Relaxed structures: V4AlSe8

One point defect at a time was put into V4AlSe8: Al interstitial; Se interstitial; B interstitial. The perfect cell has 26 atoms. Its lattice was held, and the atoms relaxed.

V4AlSe8 (F-43m), spin-polarized, relaxed in r2SCAN:
{"group": "F-43m", "cell": {"a": 10.204}, "sites": [["Al", "4a", 0, 0, 0], ["Se", "16e", 0.1306, 0.1306, 0.6306], ["Se", "16e", 0.1356, 0.1356, 0.1356], ["V", "16e", 0.104, 0.104, 0.396]]}

V4AlSe8 (F-43m), spin-polarized, relaxed in PBEsol:
{"group": "F-43m", "cell": {"a": 10.051}, "sites": [["Al", "4a", 0, 0, 0], ["Se", "16e", 0.1326, 0.1326, 0.3674], ["Se", "16e", 0.1372, 0.1372, 0.8628], ["V", "16e", 0.1039, 0.1039, 0.6039]]}

A neutral Al interstitial in V4AlSe8 (F-43m), 26-atom cell, spin-polarized, relaxed in r2SCAN (doubtful):
27
Lattice="5.102 0 5.102 5.102 0 -5.102 0 10.204 0" pbc="T T T"
V 4.013 4.03 -3.981
Se 6.354 1.285 -1.356
Se 3.694 3.776 -1.408
Se 6.452 6.444 -1.376
Se 3.794 8.925 -1.308
V 3.902 1.228 -1.2
V 1.121 4.03 -1.089
V 6.213 9.024 -1.038
Al 5.116 5.066 0.014
Al 0.175 10.052 0.175
V 1.126 6.161 1.126
V 4.064 9.024 1.111
V 6.258 1.105 1.156
Se 8.865 1.362 1.214
Se 3.746 1.285 1.252
Se 1.323 3.761 1.323
Se 3.726 6.444 1.35
Se 8.883 6.466 1.284
Se 6.425 8.781 1.323
Se 6.498 3.723 1.396
Se 1.489 8.712 1.489
Al 3.636 1.456 3.636
Se 6.316 1.362 3.763
Se 3.768 3.851 3.768
Se 6.386 6.466 3.781
Se 3.767 8.991 3.767
V 3.967 6.317 3.967

A neutral Al interstitial in V4AlSe8 (F-43m), 26-atom cell, spin-polarized, relaxed in PBEsol:
27
Lattice="5.0256 0 5.0256 5.0256 0 -5.0256 0 10.0513 0" pbc="T T T"
Se 3.76 6.387 -3.624
Se 6.243 1.359 -1.416
Se 3.597 3.657 -1.428
Se 1.401 6.387 -1.266
Se 6.47 6.402 -1.321
Se 3.722 8.693 -1.304
V 3.938 1.043 -1.088
V 6.07 9.024 -0.982
Al 5.004 5.027 -0.022
Al 0.193 9.94 0.193
V 5.973 0.972 0.948
V 8.959 4.059 0.983
V 4.044 9.024 1.045
V 1.079 6.072 1.079
Se 3.61 1.359 1.217
Se 8.631 1.381 1.237
Se 6.373 3.614 1.347
Se 1.268 3.697 1.268
Se 3.705 6.402 1.444
Se 6.381 8.71 1.355
Se 1.509 8.598 1.509
Al 3.64 1.298 3.64
Se 6.262 1.381 3.606
Se 3.633 3.731 3.633
Se 3.71 8.783 3.71
V 6.009 4.059 3.933
V 4.079 5.987 4.079

A neutral Se interstitial in V4AlSe8 (F-43m), 26-atom cell, spin-polarized, relaxed in PBEsol:
27
Lattice="5.0256 0 5.0256 5.0256 0 -5.0256 0 10.0513 0" pbc="T T T"
Al 5.002 9.982 -4.965
V 6.041 6.057 -3.992
V 3.939 3.95 -3.885
Se 6.281 3.648 -3.703
Se 6.425 8.646 -3.617
Se 3.609 1.2 -3.444
Se 6.398 6.361 -1.395
Se 6.26 1.241 -1.266
Se 1.436 1.282 -1.315
Se 3.587 3.597 -1.307
Se 3.697 8.655 -1.342
V 6.051 8.929 -1.002
V 3.943 0.921 -0.896
Se 8.832 2.564 -0.762
Al 5.026 4.978 0.004
V 4.039 9.085 0.991
V 6.015 0.947 1.123
Se 3.641 6.545 1.249
Se 8.677 6.322 1.314
Se 6.372 8.663 1.35
Se 3.663 1.329 1.407
Se 6.464 3.565 1.367
Se 3.82 4.199 2.624
Se 3.64 8.687 3.635
Se 6.345 6.29 3.685
V 5.926 3.892 3.953
V 3.963 6.133 3.962

A neutral B interstitial in V4AlSe8 (F-43m), 26-atom cell, spin-polarized, relaxed in r2SCAN (doubtful):
{"group": "C2", "cell": {"a": 10.204, "b": 10.204, "c": 10.204, "beta": 90.0}, "sites": [["Al", "4c", 0.2429, 0.2395, 0.2575], ["B", "2a", 0, 0.7517, 0], ["Se", "4c", 0.1108, 0.1147, 0.115], ["Se", "4c", 0.114, 0.3835, 0.3843], ["Se", "4c", 0.1154, 0.6117, 0.6115], ["Se", "4c", 0.1156, 0.6143, 0.1139], ["Se", "4c", 0.1168, 0.3829, 0.8763], ["Se", "4c", 0.1181, 0.8737, 0.8821], ["Se", "4c", 0.1214, 0.8805, 0.3853], ["Se", "4c", 0.1239, 0.1197, 0.6273], ["V", "4c", 0.1392, 0.6442, 0.354], ["V", "4c", 0.1428, 0.8614, 0.1439], ["V", "4c", 0.145, 0.1503, 0.8636], ["V", "4c", 0.1455, 0.3561, 0.6426]]}

A neutral B interstitial in V4AlSe8 (F-43m), 26-atom cell, spin-polarized, relaxed in PBEsol:
{"group": "C2", "cell": {"a": 10.051, "b": 10.051, "c": 10.051, "beta": 90.0}, "sites": [["Al", "4c", 0.2409, 0.2383, 0.2568], ["B", "2a", 0, 0.7635, 0], ["Se", "4c", 0.1083, 0.1079, 0.1131], ["Se", "4c", 0.1115, 0.388, 0.3858], ["Se", "4c", 0.1133, 0.6127, 0.6084], ["Se", "4c", 0.1156, 0.6055, 0.1143], ["Se", "4c", 0.1178, 0.3852, 0.8797], ["Se", "4c", 0.1182, 0.8848, 0.3844], ["Se", "4c", 0.1189, 0.8818, 0.8825], ["Se", "4c", 0.1231, 0.1181, 0.625], ["V", "4c", 0.1415, 0.6511, 0.3456], ["V", "4c", 0.1482, 0.3549, 0.6461], ["V", "4c", 0.1485, 0.8448, 0.1502], ["V", "4c", 0.1532, 0.1537, 0.8601]]}
